Relaxed structures: Ti2GaGe3

Biaxial strain was applied to Ti2GaGe3 in the (001) plane. Positive strain is tensile. Indices refer to the conventional cell of the ordered crystal (Amm2). The atoms and the rest of the lattice relaxed, so that the only stress is the imposed one.

Ti2GaGe3 (Amm2), relaxed in AM05 (VASP):
{"group": "Amm2", "cell": {"a": 3.665, "b": 3.64, "c": 13.962}, "sites": [["Ga", "2a", 0, 0, 0.3485], ["Ge", "2a", 0, 0, 0.6661], ["Ge", "2b", 0.5, 0, 0.5337], ["Ge", "2b", 0.5, 0, 0.8513], ["Ti", "2a", 0, 0, 0.0002], ["Ti", "2b", 0.5, 0, 0.1997]]}

Ti2GaGe3 (Amm2), relaxed in r2SCAN+SOC (our DFT code):
{"group": "Amm2", "cell": {"a": 3.667, "b": 3.66, "c": 14.19}, "sites": [["Ga", "2a", 0, 0, 0.6512], ["Ge", "2a", 0, 0, 0.3357], ["Ge", "2b", 0.5, 0, 0.149], ["Ge", "2b", 0.5, 0, 0.4645], ["Ti", "2a", 0, 0, 0.0009], ["Ti", "2b", 0.5, 0, 0.7992]]}

Ti2GaGe3 (Amm2), relaxed in HSE06 (our DFT code):
{"group": "Amm2", "cell": {"a": 3.669, "b": 3.65, "c": 14.083}, "sites": [["Ga", "2a", 0, 0, 0.6519], ["Ge", "2a", 0, 0, 0.3347], ["Ge", "2b", 0.5, 0, 0.148], ["Ge", "2b", 0.5, 0, 0.4656], ["Ti", "2a", 0, 0, 0.0001], ["Ti", "2b", 0.5, 0, 0.8001]]}

Ti2GaGe3 (Amm2), relaxed in HSEsol (our DFT code):
{"group": "Amm2", "cell": {"a": 3.639, "b": 3.617, "c": 13.937}, "sites": [["Ga", "2a", 0, 0, 0.652], ["Ge", "2a", 0, 0, 0.3347], ["Ge", "2b", 0.5, 0, 0.148], ["Ge", "2b", 0.5, 0, 0.4656], ["Ti", "2a", 0, 0, 0], ["Ti", "2b", 0.5, 0, 0.8003]]}

Ti2GaGe3 (Amm2), +0.8% biaxial strain in the (001) plane, relaxed in r2SCAN (our DFT code):
{"group": "Amm2", "cell": {"a": 3.697, "b": 3.689, "c": 14.119}, "sites": [["Ga", "2a", 0, 0, 0.3487], ["Ge", "2a", 0, 0, 0.6645], ["Ge", "2b", 0.5, 0, 0.5354], ["Ge", "2b", 0.5, 0, 0.8512], ["Ti", "2a", 0, 0, 0.9994], ["Ti", "2b", 0.5, 0, 0.2004]]}

Ti2GaGe3 (Amm2), +0.8% biaxial strain in the (001) plane, relaxed in PBEsol (our DFT code):
{"group": "Amm2", "cell": {"a": 3.688, "b": 3.668, "c": 13.934}, "sites": [["Ga", "2a", 0, 0, 0.6515], ["Ge", "2a", 0, 0, 0.3344], ["Ge", "2b", 0.5, 0, 0.1487], ["Ge", "2b", 0.5, 0, 0.4658], ["Ti", "2a", 0, 0, 0.9998], ["Ti", "2b", 0.5, 0, 0.8004]]}

Ti2GaGe3 (Amm2), +0.8% biaxial strain in the (001) plane, relaxed in r2SCAN+SOC (our DFT code):
{"group": "Amm2", "cell": {"a": 3.696, "b": 3.689, "c": 14.121}, "sites": [["Ga", "2a", 0, 0, 0.6513], ["Ge", "2a", 0, 0, 0.3355], ["Ge", "2b", 0.5, 0, 0.1488], ["Ge", "2b", 0.5, 0, 0.4646], ["Ti", "2a", 0, 0, 0.0006], ["Ti", "2b", 0.5, 0, 0.7996]]}

Ti2GaGe3 (Amm2), +0.8% biaxial strain in the (001) plane, relaxed in HSE06 (our DFT code):
{"group": "Amm2", "cell": {"a": 3.699, "b": 3.678, "c": 14.015}, "sites": [["Ga", "2a", 0, 0, 0.6521], ["Ge", "2a", 0, 0, 0.3344], ["Ge", "2b", 0.5, 0, 0.1479], ["Ge", "2b", 0.5, 0, 0.4657], ["Ti", "2a", 0, 0, 0.9998], ["Ti", "2b", 0.5, 0, 0.8006]]}

Ti2GaGe3 (Amm2), +0.8% biaxial strain in the (001) plane, relaxed in HSEsol (our DFT code):
{"group": "Amm2", "cell": {"a": 3.669, "b": 3.645, "c": 13.87}, "sites": [["Ga", "2a", 0, 0, 0.3479], ["Ge", "2a", 0, 0, 0.6655], ["Ge", "2b", 0.5, 0, 0.5344], ["Ge", "2b", 0.5, 0, 0.8521], ["Ti", "2a", 0, 0, 0.0003], ["Ti", "2b", 0.5, 0, 0.1993]]}

Ti2GaGe3 (Amm2), +1.6% biaxial strain in the (001) plane, relaxed in r2SCAN (our DFT code):
{"group": "Amm2", "cell": {"a": 3.727, "b": 3.718, "c": 14.051}, "sites": [["Ga", "2a", 0, 0, 0.6514], ["Ge", "2a", 0, 0, 0.3353], ["Ge", "2b", 0.5, 0, 0.1487], ["Ge", "2b", 0.5, 0, 0.4647], ["Ti", "2a", 0, 0, 0.0003], ["Ti", "2b", 0.5, 0, 0.8]]}

Ti2GaGe3 (Amm2), +1.6% biaxial strain in the (001) plane, relaxed in PBEsol (our DFT code):
{"group": "Amm2", "cell": {"a": 3.717, "b": 3.697, "c": 13.868}, "sites": [["Ga", "2a", 0, 0, 0.6516], ["Ge", "2a", 0, 0, 0.3342], ["Ge", "2b", 0.5, 0, 0.1486], ["Ge", "2b", 0.5, 0, 0.4659], ["Ti", "2a", 0, 0, 0.9995], ["Ti", "2b", 0.5, 0, 0.8008]]}

Ti2GaGe3 (Amm2), +1.6% biaxial strain in the (001) plane, relaxed in r2SCAN+SOC (our DFT code):
{"group": "Amm2", "cell": {"a": 3.725, "b": 3.718, "c": 14.054}, "sites": [["Ga", "2a", 0, 0, 0.3486], ["Ge", "2a", 0, 0, 0.6647], ["Ge", "2b", 0.5, 0, 0.5353], ["Ge", "2b", 0.5, 0, 0.8513], ["Ti", "2a", 0, 0, 0.9997], ["Ti", "2b", 0.5, 0, 0.2]]}

Ti2GaGe3 (Amm2), +1.6% biaxial strain in the (001) plane, relaxed in HSE06 (our DFT code):
{"group": "Amm2", "cell": {"a": 3.728, "b": 3.707, "c": 13.946}, "sites": [["Ga", "2a", 0, 0, 0.6522], ["Ge", "2a", 0, 0, 0.3342], ["Ge", "2b", 0.5, 0, 0.1479], ["Ge", "2b", 0.5, 0, 0.4658], ["Ti", "2a", 0, 0, 0.9995], ["Ti", "2b", 0.5, 0, 0.801]]}

Ti2GaGe3 (Amm2), +1.6% biaxial strain in the (001) plane, relaxed in HSEsol (our DFT code):
{"group": "Amm2", "cell": {"a": 3.698, "b": 3.673, "c": 13.803}, "sites": [["Ga", "2a", 0, 0, 0.6522], ["Ge", "2a", 0, 0, 0.3343], ["Ge", "2b", 0.5, 0, 0.1479], ["Ge", "2b", 0.5, 0, 0.4657], ["Ti", "2a", 0, 0, 0.9994], ["Ti", "2b", 0.5, 0, 0.801]]}

Ti2GaGe3 (Amm2), +2.4% biaxial strain in the (001) plane, relaxed in r2SCAN (our DFT code):
{"group": "Amm2", "cell": {"a": 3.756, "b": 3.747, "c": 13.984}, "sites": [["Ga", "2a", 0, 0, 0.6515], ["Ge", "2a", 0, 0, 0.3352], ["Ge", "2b", 0.5, 0, 0.1486], ["Ge", "2b", 0.5, 0, 0.4648], ["Ti", "2a", 0, 0, 0], ["Ti", "2b", 0.5, 0, 0.8003]]}

Ti2GaGe3 (Amm2), +2.4% biaxial strain in the (001) plane, relaxed in PBEsol (our DFT code):
{"group": "Amm2", "cell": {"a": 3.746, "b": 3.726, "c": 13.804}, "sites": [["Ga", "2a", 0, 0, 0.3484], ["Ge", "2a", 0, 0, 0.666], ["Ge", "2b", 0.5, 0, 0.534], ["Ge", "2b", 0.5, 0, 0.8514], ["Ti", "2a", 0, 0, 0.0009], ["Ti", "2b", 0.5, 0, 0.1989]]}

Ti2GaGe3 (Amm2), +2.4% biaxial strain in the (001) plane, relaxed in AM05 (VASP):
{"group": "Amm2", "cell": {"a": 3.753, "b": 3.728, "c": 13.77}, "sites": [["Ga", "2a", 0, 0, 0.3483], ["Ge", "2a", 0, 0, 0.6667], ["Ge", "2b", 0.5, 0, 0.5333], ["Ge", "2b", 0.5, 0, 0.8514], ["Ti", "2a", 0, 0, 0.0012], ["Ti", "2b", 0.5, 0, 0.1986]]}

Ti2GaGe3 (Amm2), +2.4% biaxial strain in the (001) plane, relaxed in r2SCAN+SOC (our DFT code):
{"group": "Amm2", "cell": {"a": 3.755, "b": 3.747, "c": 13.987}, "sites": [["Ga", "2a", 0, 0, 0.6515], ["Ge", "2a", 0, 0, 0.3352], ["Ge", "2b", 0.5, 0, 0.1486], ["Ge", "2b", 0.5, 0, 0.4648], ["Ti", "2a", 0, 0, 0.0001], ["Ti", "2b", 0.5, 0, 0.8003]]}

Ti2GaGe3 (Amm2), +2.4% biaxial strain in the (001) plane, relaxed in mBEEF (VASP):
{"group": "Amm2", "cell": {"a": 3.744, "b": 3.761, "c": 13.8}, "sites": [["Ga", "2a", 0, 0, 0.3475], ["Ge", "2a", 0, 0, 0.6681], ["Ge", "2b", 0.5, 0, 0.5328], ["Ge", "2b", 0.5, 0, 0.8507], ["Ti", "2a", 0, 0, 0.0023], ["Ti", "2b", 0.5, 0, 0.1981]]}

Ti2GaGe3 (Amm2), +2.4% biaxial strain in the (001) plane, relaxed in HSE06 (our DFT code):
{"group": "Amm2", "cell": {"a": 3.757, "b": 3.737, "c": 13.881}, "sites": [["Ga", "2a", 0, 0, 0.3478], ["Ge", "2a", 0, 0, 0.666], ["Ge", "2b", 0.5, 0, 0.5341], ["Ge", "2b", 0.5, 0, 0.852], ["Ti", "2a", 0, 0, 0.0009], ["Ti", "2b", 0.5, 0, 0.1987]]}

Ti2GaGe3 (Amm2), +2.4% biaxial strain in the (001) plane, relaxed in HSEsol (our DFT code):
{"group": "Amm2", "cell": {"a": 3.728, "b": 3.702, "c": 13.741}, "sites": [["Ga", "2a", 0, 0, 0.3478], ["Ge", "2a", 0, 0, 0.6659], ["Ge", "2b", 0.5, 0, 0.5342], ["Ge", "2b", 0.5, 0, 0.852], ["Ti", "2a", 0, 0, 0.001], ["Ti", "2b", 0.5, 0, 0.1986]]}

Ti2GaGe3 (Amm2), +2.4% biaxial strain in the (001) plane, other dimensions held, relaxed in r2SCAN (our DFT code):
{"group": "Amm2", "cell": {"a": 3.756, "b": 3.747, "c": 14.189}, "sites": [["Ga", "2a", 0, 0, 0.6514], ["Ge", "2a", 0, 0, 0.3356], ["Ge", "2b", 0.5, 0, 0.1488], ["Ge", "2b", 0.5, 0, 0.4645], ["Ti", "2a", 0, 0, 0.0006], ["Ti", "2b", 0.5, 0, 0.7997]]}

Ti2GaGe3 (Amm2), +2.4% biaxial strain in the (001) plane, other dimensions held, relaxed in PBEsol (our DFT code):
{"group": "Amm2", "cell": {"a": 3.746, "b": 3.726, "c": 14.0}, "sites": [["Ga", "2a", 0, 0, 0.3485], ["Ge", "2a", 0, 0, 0.6656], ["Ge", "2b", 0.5, 0, 0.5343], ["Ge", "2b", 0.5, 0, 0.8514], ["Ti", "2a", 0, 0, 0.0003], ["Ti", "2b", 0.5, 0, 0.1995]]}

Ti2GaGe3 (Amm2), +2.4% biaxial strain in the (001) plane, other dimensions held, relaxed in r2SCAN+SOC (our DFT code):
{"group": "Amm2", "cell": {"a": 3.755, "b": 3.747, "c": 14.19}, "sites": [["Ga", "2a", 0, 0, 0.6514], ["Ge", "2a", 0, 0, 0.3356], ["Ge", "2b", 0.5, 0, 0.1488], ["Ge", "2b", 0.5, 0, 0.4645], ["Ti", "2a", 0, 0, 0.0006], ["Ti", "2b", 0.5, 0, 0.7997]]}

Ti2GaGe3 (Amm2), +2.4% biaxial strain in the (001) plane, other dimensions held, relaxed in HSE06 (our DFT code):
{"group": "Amm2", "cell": {"a": 3.757, "b": 3.737, "c": 14.088}, "sites": [["Ga", "2a", 0, 0, 0.3478], ["Ge", "2a", 0, 0, 0.6656], ["Ge", "2b", 0.5, 0, 0.5344], ["Ge", "2b", 0.5, 0, 0.8521], ["Ti", "2a", 0, 0, 0.0003], ["Ti", "2b", 0.5, 0, 0.1993]]}

Ti2GaGe3 (Amm2), +2.4% biaxial strain in the (001) plane, other dimensions held, relaxed in HSEsol (our DFT code):
{"group": "Amm2", "cell": {"a": 3.728, "b": 3.702, "c": 13.941}, "sites": [["Ga", "2a", 0, 0, 0.3478], ["Ge", "2a", 0, 0, 0.6655], ["Ge", "2b", 0.5, 0, 0.5345], ["Ge", "2b", 0.5, 0, 0.8521], ["Ti", "2a", 0, 0, 0.0004], ["Ti", "2b", 0.5, 0, 0.1992]]}
